Relaxed surfaces of Ta3N2Au4 (P63/mmc)

Miller indices refer to the conventional cell with roughly a = 2.9 Å, c = 34.9 Å. A slab's termination, or an adsorbate's site, needn't be the most stable one. Unless it was free, the lattice is the bulk crystal's, which may come from another functional.

A (0001) slab (8 Au, 4 N and 6 Ta atoms), relaxed in RPBE:
18
Lattice="2.9854 0 0 -1.4927 2.5855 0 0 0 47.7743" pbc="T T F"
Au 1.493 0.862 7.475
Au 0 0 9.89
Ta 0 1.724 12.144
N 0 0 13.603
Ta 0 1.724 15.05
N 0 0 16.489
Ta 0 1.724 17.955
Au 0 0 20.218
Au 1.493 0.862 22.656
Au 0 1.724 25.119
Au 0 0 27.556
Ta 1.493 0.862 29.819
N 0 0 31.286
Ta 1.493 0.862 32.724
N 0 0 34.171
Ta 1.493 0.862 35.63
Au 0 0 37.884
Au 0 1.724 40.299

A (0001) slab with H added as an adsorbate (56 Au, 1 H, 28 N and 42 Ta atoms), relaxed in RPBE with the first 63 atoms held:
127
Lattice="-1.4927 7.7564 0 -7.4636 2.5855 0 0 0 47.7743" pbc="T T F"
Au -1.493 0.862 6.225
Au -5.971 3.447 6.225
Au -2.985 3.447 6.225
Au -7.464 6.033 6.225
Au -4.478 6.033 6.225
Au -1.493 6.033 6.225
Au -5.971 8.618 6.225
Au 0 0 8.64
Au -4.478 2.585 8.64
Au -1.493 2.585 8.64
Au -5.971 5.171 8.64
Au -2.985 5.171 8.64
Au -7.464 7.756 8.64
Au -4.478 7.756 8.64
Ta -2.985 1.724 10.894
Ta -7.464 4.309 10.894
Ta -4.478 4.309 10.894
Ta -1.493 4.309 10.894
Ta -5.971 6.895 10.894
Ta -2.985 6.895 10.894
Ta -7.464 9.48 10.894
N 0 0 12.353
N -4.478 2.585 12.353
N -1.493 2.585 12.353
N -5.971 5.171 12.353
N -2.985 5.171 12.353
N -7.464 7.756 12.353
N -4.478 7.756 12.353
Ta -2.985 1.724 13.8
Ta -7.464 4.309 13.8
Ta -4.478 4.309 13.8
Ta -1.493 4.309 13.8
Ta -5.971 6.895 13.8
Ta -2.985 6.895 13.8
Ta -7.464 9.48 13.8
N 0 0 15.239
N -4.478 2.585 15.239
N -1.493 2.585 15.239
N -5.971 5.171 15.239
N -2.985 5.171 15.239
N -7.464 7.756 15.239
N -4.478 7.756 15.239
Ta -2.985 1.724 16.705
Ta -7.464 4.309 16.705
Ta -4.478 4.309 16.705
Ta -1.493 4.309 16.705
Ta -5.971 6.895 16.705
Ta -2.985 6.895 16.705
Ta -7.464 9.48 16.705
Au 0 0 18.968
Au -4.478 2.585 18.968
Au -1.493 2.585 18.968
Au -5.971 5.171 18.968
Au -2.985 5.171 18.968
Au -7.464 7.756 18.968
Au -4.478 7.756 18.968
Au -1.493 0.862 21.406
Au -5.971 3.447 21.406
Au -2.985 3.447 21.406
Au -7.464 6.033 21.406
Au -4.478 6.033 21.406
Au -1.493 6.033 21.406
Au -5.971 8.618 21.406
Au -2.97 1.732 23.865
Au -7.448 4.318 23.865
Au -4.463 4.318 23.865
Au -1.477 4.318 23.865
Au -5.955 6.903 23.865
Au -2.97 6.903 23.865
Au -7.448 9.489 23.865
Au -7.437 2.6 26.301
Au -4.452 2.6 26.301
Au -1.466 2.6 26.301
Au -5.945 5.186 26.301
Au -2.959 5.186 26.301
Au -7.437 7.772 26.301
Au -4.452 7.771 26.301
Ta -1.466 0.877 28.565
Ta -5.944 3.463 28.565
Ta -2.959 3.463 28.565
Ta -7.437 6.048 28.565
Ta -4.452 6.048 28.565
Ta -1.466 6.048 28.565
Ta -5.944 8.633 28.565
N -7.436 2.601 30.03
N -4.451 2.601 30.03
N -1.466 2.601 30.031
N -5.944 5.186 30.03
N -2.958 5.186 30.031
N -7.436 7.772 30.031
N -4.451 7.772 30.031
Ta -1.466 0.878 31.471
Ta -5.943 3.463 31.469
Ta -2.958 3.463 31.47
Ta -7.436 6.048 31.47
Ta -4.45 6.049 31.47
Ta -1.465 6.049 31.47
Ta -5.944 8.634 31.471
N -7.435 2.602 32.914
N -4.451 2.602 32.914
N -1.465 2.602 32.916
N -5.943 5.186 32.914
N -2.957 5.186 32.916
N -7.436 7.772 32.916
N -4.45 7.772 32.918
Ta -1.461 0.877 34.378
Ta -5.943 3.463 34.378
Ta -2.958 3.462 34.375
Ta -7.434 6.049 34.375
Ta -4.453 6.046 34.378
Ta -1.465 6.05 34.375
Ta -5.944 8.638 34.378
Au -7.433 2.597 36.635
Au -4.443 2.606 36.633
Au -1.446 2.597 36.64
Au -5.946 5.19 36.633
Au -2.969 5.177 36.639
Au -7.437 7.791 36.64
Au -4.448 7.773 36.623
Au -2.935 1.746 39.034
Au -1.456 4.331 39.048
Au -5.943 6.925 39.034
Au -2.951 6.904 39.035
Au -7.481 4.347 39.117
Au -4.398 4.368 39.118
Au -7.414 9.445 39.118
H -5.918 3.476 39.795

A (0001) slab with H added as an adsorbate (56 Au, 1 H, 28 N and 42 Ta atoms), relaxed in RPBE with the first 63 atoms held:
127
Lattice="-1.4927 7.7564 0 -7.4636 2.5855 0 0 0 47.7743" pbc="T T F"
Au -1.493 0.862 6.225
Au -5.971 3.447 6.225
Au -2.985 3.447 6.225
Au -7.464 6.033 6.225
Au -4.478 6.033 6.225
Au -1.493 6.033 6.225
Au -5.971 8.618 6.225
Au 0 0 8.64
Au -4.478 2.585 8.64
Au -1.493 2.585 8.64
Au -5.971 5.171 8.64
Au -2.985 5.171 8.64
Au -7.464 7.756 8.64
Au -4.478 7.756 8.64
Ta -2.985 1.724 10.894
Ta -7.464 4.309 10.894
Ta -4.478 4.309 10.894
Ta -1.493 4.309 10.894
Ta -5.971 6.895 10.894
Ta -2.985 6.895 10.894
Ta -7.464 9.48 10.894
N 0 0 12.353
N -4.478 2.585 12.353
N -1.493 2.585 12.353
N -5.971 5.171 12.353
N -2.985 5.171 12.353
N -7.464 7.756 12.353
N -4.478 7.756 12.353
Ta -2.985 1.724 13.8
Ta -7.464 4.309 13.8
Ta -4.478 4.309 13.8
Ta -1.493 4.309 13.8
Ta -5.971 6.895 13.8
Ta -2.985 6.895 13.8
Ta -7.464 9.48 13.8
N 0 0 15.239
N -4.478 2.585 15.239
N -1.493 2.585 15.239
N -5.971 5.171 15.239
N -2.985 5.171 15.239
N -7.464 7.756 15.239
N -4.478 7.756 15.239
Ta -2.985 1.724 16.705
Ta -7.464 4.309 16.705
Ta -4.478 4.309 16.705
Ta -1.493 4.309 16.705
Ta -5.971 6.895 16.705
Ta -2.985 6.895 16.705
Ta -7.464 9.48 16.705
Au 0 0 18.968
Au -4.478 2.585 18.968
Au -1.493 2.585 18.968
Au -5.971 5.171 18.968
Au -2.985 5.171 18.968
Au -7.464 7.756 18.968
Au -4.478 7.756 18.968
Au -1.493 0.862 21.406
Au -5.971 3.447 21.406
Au -2.985 3.447 21.406
Au -7.464 6.033 21.406
Au -4.478 6.033 21.406
Au -1.493 6.033 21.406
Au -5.971 8.618 21.406
Au -2.985 1.724 23.864
Au -7.464 4.309 23.864
Au -4.478 4.309 23.864
Au -1.493 4.309 23.864
Au -5.971 6.895 23.864
Au -2.985 6.894 23.864
Au -7.463 9.48 23.864
Au 0 0 26.3
Au -4.478 2.585 26.3
Au -1.493 2.586 26.3
Au -5.971 5.171 26.3
Au -2.986 5.171 26.3
Au -7.464 7.757 26.3
Au -4.478 7.756 26.3
Ta -1.493 0.862 28.565
Ta -5.971 3.447 28.565
Ta -2.985 3.447 28.566
Ta -7.464 6.033 28.566
Ta -4.478 6.033 28.566
Ta -1.493 6.033 28.565
Ta -5.971 8.618 28.566
N 0 0 30.029
N -4.478 2.585 30.03
N -1.492 2.585 30.03
N -5.971 5.171 30.03
N -2.986 5.171 30.03
N -7.464 7.756 30.03
N -4.478 7.756 30.03
Ta -1.493 0.862 31.47
Ta -5.971 3.448 31.47
Ta -2.985 3.447 31.471
Ta -7.463 6.033 31.472
Ta -4.478 6.033 31.472
Ta -1.493 6.032 31.47
Ta -5.971 8.618 31.472
N 0 0 32.91
N -4.478 2.586 32.916
N -1.493 2.585 32.916
N -5.971 5.17 32.918
N -2.985 5.171 32.916
N -7.464 7.757 32.918
N -4.478 7.757 32.918
Ta -1.488 0.862 34.379
Ta -5.973 3.443 34.379
Ta -2.985 3.447 34.372
Ta -7.463 6.036 34.378
Ta -4.481 6.032 34.378
Ta -1.495 6.037 34.379
Ta -5.969 8.616 34.378
Au 0 0 36.626
Au -4.489 2.587 36.636
Au -1.488 2.575 36.636
Au -5.985 5.163 36.638
Au -2.979 5.18 36.636
Au -4.464 7.749 36.638
Au -7.464 7.772 36.638
Au -3.021 1.726 39.038
Au -4.458 4.339 39.038
Au -1.477 4.277 39.038
Au -5.971 6.895 39.042
Au -7.471 4.34 39.123
Au -3.009 6.873 39.123
Au -7.433 9.471 39.123
H 0 0 39.875

A (0001) slab with H added as an adsorbate (56 Au, 1 H, 28 N and 42 Ta atoms), relaxed in RPBE with the first 63 atoms held:
127
Lattice="-1.4927 7.7564 0 -7.4636 2.5855 0 0 0 47.7743" pbc="T T F"
Au -1.493 0.862 6.225
Au -5.971 3.447 6.225
Au -2.985 3.447 6.225
Au -7.464 6.033 6.225
Au -4.478 6.033 6.225
Au -1.493 6.033 6.225
Au -5.971 8.618 6.225
Au 0 0 8.64
Au -4.478 2.585 8.64
Au -1.493 2.585 8.64
Au -5.971 5.171 8.64
Au -2.985 5.171 8.64
Au -7.464 7.756 8.64
Au -4.478 7.756 8.64
Ta -2.985 1.724 10.894
Ta -7.464 4.309 10.894
Ta -4.478 4.309 10.894
Ta -1.493 4.309 10.894
Ta -5.971 6.895 10.894
Ta -2.985 6.895 10.894
Ta -7.464 9.48 10.894
N 0 0 12.353
N -4.478 2.585 12.353
N -1.493 2.585 12.353
N -5.971 5.171 12.353
N -2.985 5.171 12.353
N -7.464 7.756 12.353
N -4.478 7.756 12.353
Ta -2.985 1.724 13.8
Ta -7.464 4.309 13.8
Ta -4.478 4.309 13.8
Ta -1.493 4.309 13.8
Ta -5.971 6.895 13.8
Ta -2.985 6.895 13.8
Ta -7.464 9.48 13.8
N 0 0 15.239
N -4.478 2.585 15.239
N -1.493 2.585 15.239
N -5.971 5.171 15.239
N -2.985 5.171 15.239
N -7.464 7.756 15.239
N -4.478 7.756 15.239
Ta -2.985 1.724 16.705
Ta -7.464 4.309 16.705
Ta -4.478 4.309 16.705
Ta -1.493 4.309 16.705
Ta -5.971 6.895 16.705
Ta -2.985 6.895 16.705
Ta -7.464 9.48 16.705
Au 0 0 18.968
Au -4.478 2.585 18.968
Au -1.493 2.585 18.968
Au -5.971 5.171 18.968
Au -2.985 5.171 18.968
Au -7.464 7.756 18.968
Au -4.478 7.756 18.968
Au -1.493 0.862 21.406
Au -5.971 3.447 21.406
Au -2.985 3.447 21.406
Au -7.464 6.033 21.406
Au -4.478 6.033 21.406
Au -1.493 6.033 21.406
Au -5.971 8.618 21.406
Au -2.985 1.724 23.863
Au -7.464 4.309 23.863
Au -4.478 4.309 23.863
Au -1.493 4.309 23.863
Au -5.971 6.895 23.863
Au -2.986 6.895 23.863
Au -7.464 9.48 23.863
Au 0 0 26.299
Au -4.478 2.585 26.299
Au -1.493 2.586 26.299
Au -5.971 5.171 26.299
Au -2.985 5.171 26.299
Au -7.463 7.757 26.299
Au -4.478 7.756 26.299
Ta -1.493 0.862 28.565
Ta -5.971 3.447 28.565
Ta -2.985 3.447 28.565
Ta -7.464 6.033 28.565
Ta -4.478 6.033 28.565
Ta -1.493 6.033 28.565
Ta -5.971 8.618 28.566
N 0 0 30.028
N -4.479 2.585 30.029
N -1.493 2.585 30.028
N -5.971 5.171 30.028
N -2.985 5.171 30.028
N -7.463 7.756 30.029
N -4.478 7.757 30.029
Ta -1.493 0.862 31.47
Ta -5.971 3.447 31.47
Ta -2.986 3.448 31.47
Ta -7.464 6.033 31.47
Ta -4.478 6.033 31.47
Ta -1.493 6.032 31.47
Ta -5.971 8.618 31.473
N 0 0 32.909
N -4.48 2.587 32.915
N -1.493 2.586 32.909
N -5.97 5.171 32.909
N -2.985 5.171 32.912
N -7.464 7.754 32.915
N -4.476 7.757 32.915
Ta -1.487 0.865 34.382
Ta -2.978 3.444 34.371
Ta -5.976 3.45 34.382
Ta -7.464 6.027 34.382
Ta -4.484 6.028 34.371
Ta -1.494 6.041 34.371
Ta -5.971 8.618 34.38
Au -7.463 2.618 36.646
Au -4.479 2.589 36.629
Au -1.465 2.569 36.646
Au -5.999 5.155 36.646
Au -2.985 5.171 36.622
Au -7.466 7.754 36.629
Au -4.475 7.755 36.629
Au -2.987 1.729 39.04
Au -4.474 4.303 39.037
Au -1.49 4.316 39.037
Au -5.966 6.893 39.04
Au -2.993 6.894 39.037
Au -7.467 9.476 39.04
Au -7.464 4.309 39.268
H -7.464 4.309 40.886

A (0001) slab with OH added as an adsorbate (56 Au, 1 H, 28 N, 1 O and 42 Ta atoms), relaxed in RPBE with the first 63 atoms held:
128
Lattice="-1.4927 7.7564 0 -7.4636 2.5855 0 0 0 47.7743" pbc="T T F"
Au -1.493 0.862 6.225
Au -5.971 3.447 6.225
Au -2.985 3.447 6.225
Au -7.464 6.033 6.225
Au -4.478 6.033 6.225
Au -1.493 6.033 6.225
Au -5.971 8.618 6.225
Au 0 0 8.64
Au -4.478 2.585 8.64
Au -1.493 2.585 8.64
Au -5.971 5.171 8.64
Au -2.985 5.171 8.64
Au -7.464 7.756 8.64
Au -4.478 7.756 8.64
Ta -2.985 1.724 10.894
Ta -7.464 4.309 10.894
Ta -4.478 4.309 10.894
Ta -1.493 4.309 10.894
Ta -5.971 6.895 10.894
Ta -2.985 6.895 10.894
Ta -7.464 9.48 10.894
N 0 0 12.353
N -4.478 2.585 12.353
N -1.493 2.585 12.353
N -5.971 5.171 12.353
N -2.985 5.171 12.353
N -7.464 7.756 12.353
N -4.478 7.756 12.353
Ta -2.985 1.724 13.8
Ta -7.464 4.309 13.8
Ta -4.478 4.309 13.8
Ta -1.493 4.309 13.8
Ta -5.971 6.895 13.8
Ta -2.985 6.895 13.8
Ta -7.464 9.48 13.8
N 0 0 15.239
N -4.478 2.585 15.239
N -1.493 2.585 15.239
N -5.971 5.171 15.239
N -2.985 5.171 15.239
N -7.464 7.756 15.239
N -4.478 7.756 15.239
Ta -2.985 1.724 16.705
Ta -7.464 4.309 16.705
Ta -4.478 4.309 16.705
Ta -1.493 4.309 16.705
Ta -5.971 6.895 16.705
Ta -2.985 6.895 16.705
Ta -7.464 9.48 16.705
Au 0 0 18.968
Au -4.478 2.585 18.968
Au -1.493 2.585 18.968
Au -5.971 5.171 18.968
Au -2.985 5.171 18.968
Au -7.464 7.756 18.968
Au -4.478 7.756 18.968
Au -1.493 0.862 21.406
Au -5.971 3.447 21.406
Au -2.985 3.447 21.406
Au -7.464 6.033 21.406
Au -4.478 6.033 21.406
Au -1.493 6.033 21.406
Au -5.971 8.618 21.406
Au -2.986 1.724 23.862
Au -7.464 4.31 23.862
Au -4.478 4.31 23.862
Au -1.493 4.31 23.862
Au -5.971 6.895 23.862
Au -2.986 6.895 23.862
Au -7.464 9.481 23.862
Au 0 0.001 26.298
Au -4.479 2.586 26.298
Au -1.493 2.586 26.298
Au -5.971 5.172 26.298
Au -2.986 5.172 26.298
Au -7.464 7.757 26.298
Au -4.479 7.757 26.298
Ta -1.493 0.863 28.563
Ta -5.971 3.448 28.563
Ta -2.986 3.448 28.563
Ta -7.464 6.034 28.563
Ta -4.479 6.034 28.563
Ta -1.493 6.034 28.563
Ta -5.971 8.619 28.563
N 0 0.001 30.027
N -4.479 2.587 30.027
N -1.493 2.587 30.027
N -5.972 5.172 30.027
N -2.986 5.172 30.028
N -7.464 7.757 30.027
N -4.479 7.758 30.027
Ta -1.493 0.863 31.468
Ta -5.971 3.449 31.469
Ta -2.986 3.449 31.469
Ta -7.464 6.034 31.469
Ta -4.479 6.034 31.468
Ta -1.493 6.033 31.468
Ta -5.971 8.62 31.468
N 0 0 32.912
N -4.479 2.588 32.912
N -1.492 2.587 32.91
N -5.971 5.172 32.911
N -2.987 5.171 32.913
N -7.464 7.757 32.912
N -4.479 7.758 32.911
Ta -1.493 0.865 34.376
Ta -5.968 3.448 34.377
Ta -2.984 3.443 34.377
Ta -7.464 6.027 34.379
Ta -4.486 6.035 34.37
Ta -1.493 6.04 34.372
Ta -5.969 8.622 34.375
Au -7.462 2.603 36.627
Au -1.493 2.586 36.639
Au -2.999 5.164 36.603
Au -7.459 7.761 36.611
Au -4.477 7.765 36.623
Au -4.446 2.568 36.655
Au -6.001 5.149 36.652
Au -1.469 4.379 38.989
Au -2.995 6.862 38.971
Au -5.949 6.976 39.031
Au -7.498 9.533 39.036
Au -3.076 1.821 39.119
Au -7.373 4.414 39.12
Au -4.476 4.357 39.053
O -1.487 1.564 40.812
H -1.494 2.371 41.358

A (0001) slab with OH added as an adsorbate (56 Au, 1 H, 28 N, 1 O and 42 Ta atoms), relaxed in RPBE with the first 63 atoms held:
128
Lattice="-1.4927 7.7564 0 -7.4636 2.5855 0 0 0 47.7743" pbc="T T F"
Au -1.493 0.862 6.225
Au -5.971 3.447 6.225
Au -2.985 3.447 6.225
Au -7.464 6.033 6.225
Au -4.478 6.033 6.225
Au -1.493 6.033 6.225
Au -5.971 8.618 6.225
Au 0 0 8.64
Au -4.478 2.585 8.64
Au -1.493 2.585 8.64
Au -5.971 5.171 8.64
Au -2.985 5.171 8.64
Au -7.464 7.756 8.64
Au -4.478 7.756 8.64
Ta -2.985 1.724 10.894
Ta -7.464 4.309 10.894
Ta -4.478 4.309 10.894
Ta -1.493 4.309 10.894
Ta -5.971 6.895 10.894
Ta -2.985 6.895 10.894
Ta -7.464 9.48 10.894
N 0 0 12.353
N -4.478 2.585 12.353
N -1.493 2.585 12.353
N -5.971 5.171 12.353
N -2.985 5.171 12.353
N -7.464 7.756 12.353
N -4.478 7.756 12.353
Ta -2.985 1.724 13.8
Ta -7.464 4.309 13.8
Ta -4.478 4.309 13.8
Ta -1.493 4.309 13.8
Ta -5.971 6.895 13.8
Ta -2.985 6.895 13.8
Ta -7.464 9.48 13.8
N 0 0 15.239
N -4.478 2.585 15.239
N -1.493 2.585 15.239
N -5.971 5.171 15.239
N -2.985 5.171 15.239
N -7.464 7.756 15.239
N -4.478 7.756 15.239
Ta -2.985 1.724 16.705
Ta -7.464 4.309 16.705
Ta -4.478 4.309 16.705
Ta -1.493 4.309 16.705
Ta -5.971 6.895 16.705
Ta -2.985 6.895 16.705
Ta -7.464 9.48 16.705
Au 0 0 18.968
Au -4.478 2.585 18.968
Au -1.493 2.585 18.968
Au -5.971 5.171 18.968
Au -2.985 5.171 18.968
Au -7.464 7.756 18.968
Au -4.478 7.756 18.968
Au -1.493 0.862 21.406
Au -5.971 3.447 21.406
Au -2.985 3.447 21.406
Au -7.464 6.033 21.406
Au -4.478 6.033 21.406
Au -1.493 6.033 21.406
Au -5.971 8.618 21.406
Au -3.002 1.714 23.864
Au -7.48 4.299 23.864
Au -4.494 4.299 23.864
Au -1.509 4.299 23.864
Au -5.987 6.884 23.864
Au -3.002 6.884 23.864
Au -7.48 9.47 23.864
Au -4.507 2.567 26.3
Au -1.522 2.568 26.3
Au -6 5.153 26.3
Au -3.014 5.153 26.3
Au -7.493 7.738 26.3
Au -4.507 7.738 26.3
Au -1.522 7.738 26.3
Ta -1.523 0.843 28.565
Ta -6.001 3.428 28.566
Ta -3.016 3.428 28.566
Ta -7.494 6.014 28.566
Ta -4.509 6.014 28.566
Ta -1.523 6.014 28.566
Ta -6.001 8.599 28.566
N -4.509 2.566 30.03
N -1.524 2.566 30.029
N -6.002 5.152 30.03
N -3.017 5.152 30.03
N -7.495 7.737 30.03
N -4.509 7.737 30.029
N -1.524 7.737 30.029
Ta -1.525 0.842 31.47
Ta -6.003 3.428 31.471
Ta -3.017 3.428 31.471
Ta -7.495 6.013 31.471
Ta -4.51 6.013 31.471
Ta -1.525 6.013 31.471
Ta -6.003 8.599 31.471
N -4.511 2.567 32.915
N -1.524 2.566 32.913
N -6.002 5.151 32.915
N -3.019 5.15 32.915
N -7.496 7.736 32.915
N -4.512 7.737 32.913
N -1.525 7.735 32.913
Ta -1.526 0.841 34.379
Ta -6.006 3.425 34.377
Ta -3.016 3.426 34.377
Ta -7.5 6.008 34.377
Ta -4.512 6.015 34.378
Ta -1.529 6.017 34.378
Ta -5.999 8.598 34.378
Au -4.496 2.558 36.636
Au -1.532 2.555 36.637
Au -6.017 5.138 36.634
Au -3.025 5.167 36.637
Au -7.499 7.735 36.614
Au -4.505 7.736 36.639
Au -1.533 7.742 36.637
Au -1.499 4.235 39.025
Au -5.994 6.923 39.023
Au -7.567 9.446 39.025
Au -3.19 1.786 39.066
Au -4.524 4.284 39.073
Au -7.356 4.375 39.058
Au -3.024 6.685 39.066
O -1.552 0.827 40.51
H -1.571 0.816 41.484

A (0001) slab with OH added as an adsorbate (56 Au, 1 H, 28 N, 1 O and 42 Ta atoms), relaxed in RPBE with the first 63 atoms held:
128
Lattice="-1.4927 7.7564 0 -7.4636 2.5855 0 0 0 47.7743" pbc="T T F"
Au -1.493 0.862 6.225
Au -5.971 3.447 6.225
Au -2.985 3.447 6.225
Au -7.464 6.033 6.225
Au -4.478 6.033 6.225
Au -1.493 6.033 6.225
Au -5.971 8.618 6.225
Au 0 0 8.64
Au -4.478 2.585 8.64
Au -1.493 2.585 8.64
Au -5.971 5.171 8.64
Au -2.985 5.171 8.64
Au -7.464 7.756 8.64
Au -4.478 7.756 8.64
Ta -2.985 1.724 10.894
Ta -7.464 4.309 10.894
Ta -4.478 4.309 10.894
Ta -1.493 4.309 10.894
Ta -5.971 6.895 10.894
Ta -2.985 6.895 10.894
Ta -7.464 9.48 10.894
N 0 0 12.353
N -4.478 2.585 12.353
N -1.493 2.585 12.353
N -5.971 5.171 12.353
N -2.985 5.171 12.353
N -7.464 7.756 12.353
N -4.478 7.756 12.353
Ta -2.985 1.724 13.8
Ta -7.464 4.309 13.8
Ta -4.478 4.309 13.8
Ta -1.493 4.309 13.8
Ta -5.971 6.895 13.8
Ta -2.985 6.895 13.8
Ta -7.464 9.48 13.8
N 0 0 15.239
N -4.478 2.585 15.239
N -1.493 2.585 15.239
N -5.971 5.171 15.239
N -2.985 5.171 15.239
N -7.464 7.756 15.239
N -4.478 7.756 15.239
Ta -2.985 1.724 16.705
Ta -7.464 4.309 16.705
Ta -4.478 4.309 16.705
Ta -1.493 4.309 16.705
Ta -5.971 6.895 16.705
Ta -2.985 6.895 16.705
Ta -7.464 9.48 16.705
Au 0 0 18.968
Au -4.478 2.585 18.968
Au -1.493 2.585 18.968
Au -5.971 5.171 18.968
Au -2.985 5.171 18.968
Au -7.464 7.756 18.968
Au -4.478 7.756 18.968
Au -1.493 0.862 21.406
Au -5.971 3.447 21.406
Au -2.985 3.447 21.406
Au -7.464 6.033 21.406
Au -4.478 6.033 21.406
Au -1.493 6.033 21.406
Au -5.971 8.618 21.406
Au -2.964 1.722 23.862
Au -7.442 4.308 23.862
Au -4.457 4.308 23.862
Au -1.472 4.308 23.862
Au -5.95 6.893 23.862
Au -2.964 6.893 23.862
Au -7.442 9.479 23.862
Au -7.425 2.583 26.298
Au -4.44 2.583 26.298
Au -1.454 2.583 26.298
Au -5.932 5.168 26.298
Au -2.947 5.168 26.298
Au -7.425 7.754 26.298
Au -4.439 7.754 26.298
Ta -1.452 0.859 28.563
Ta -5.93 3.444 28.563
Ta -2.945 3.445 28.563
Ta -7.423 6.03 28.563
Ta -4.437 6.03 28.563
Ta -1.452 6.03 28.563
Ta -5.93 8.616 28.563
N -7.422 2.583 30.027
N -4.436 2.583 30.027
N -1.451 2.582 30.027
N -5.929 5.168 30.027
N -2.943 5.168 30.027
N -7.422 7.754 30.027
N -4.436 7.754 30.027
Ta -1.45 0.859 31.469
Ta -5.928 3.444 31.469
Ta -2.943 3.444 31.468
Ta -7.421 6.03 31.468
Ta -4.435 6.03 31.468
Ta -1.45 6.03 31.469
Ta -5.928 8.616 31.468
N -7.42 2.582 32.911
N -4.435 2.582 32.912
N -1.449 2.583 32.912
N -5.927 5.168 32.911
N -2.942 5.168 32.912
N -7.42 7.753 32.911
N -4.435 7.754 32.911
Ta -1.444 0.858 34.379
Ta -5.929 3.441 34.379
Ta -2.941 3.444 34.372
Ta -7.419 6.033 34.372
Ta -4.437 6.028 34.372
Ta -1.449 6.033 34.379
Ta -5.923 8.614 34.372
Au -4.437 2.57 36.624
Au -1.432 2.583 36.624
Au -5.944 5.161 36.627
Au -2.946 5.178 36.623
Au -4.416 7.739 36.626
Au -7.412 7.774 36.627
Au -7.417 2.582 36.652
Au -2.897 1.724 39.022
Au -4.433 4.274 39.022
Au -1.457 4.33 39.022
Au -7.406 4.425 39.065
Au -3.032 6.831 39.062
Au -5.914 6.89 39.051
Au -7.304 9.414 39.065
O -7.401 2.585 40.637
H -7.393 2.593 41.612
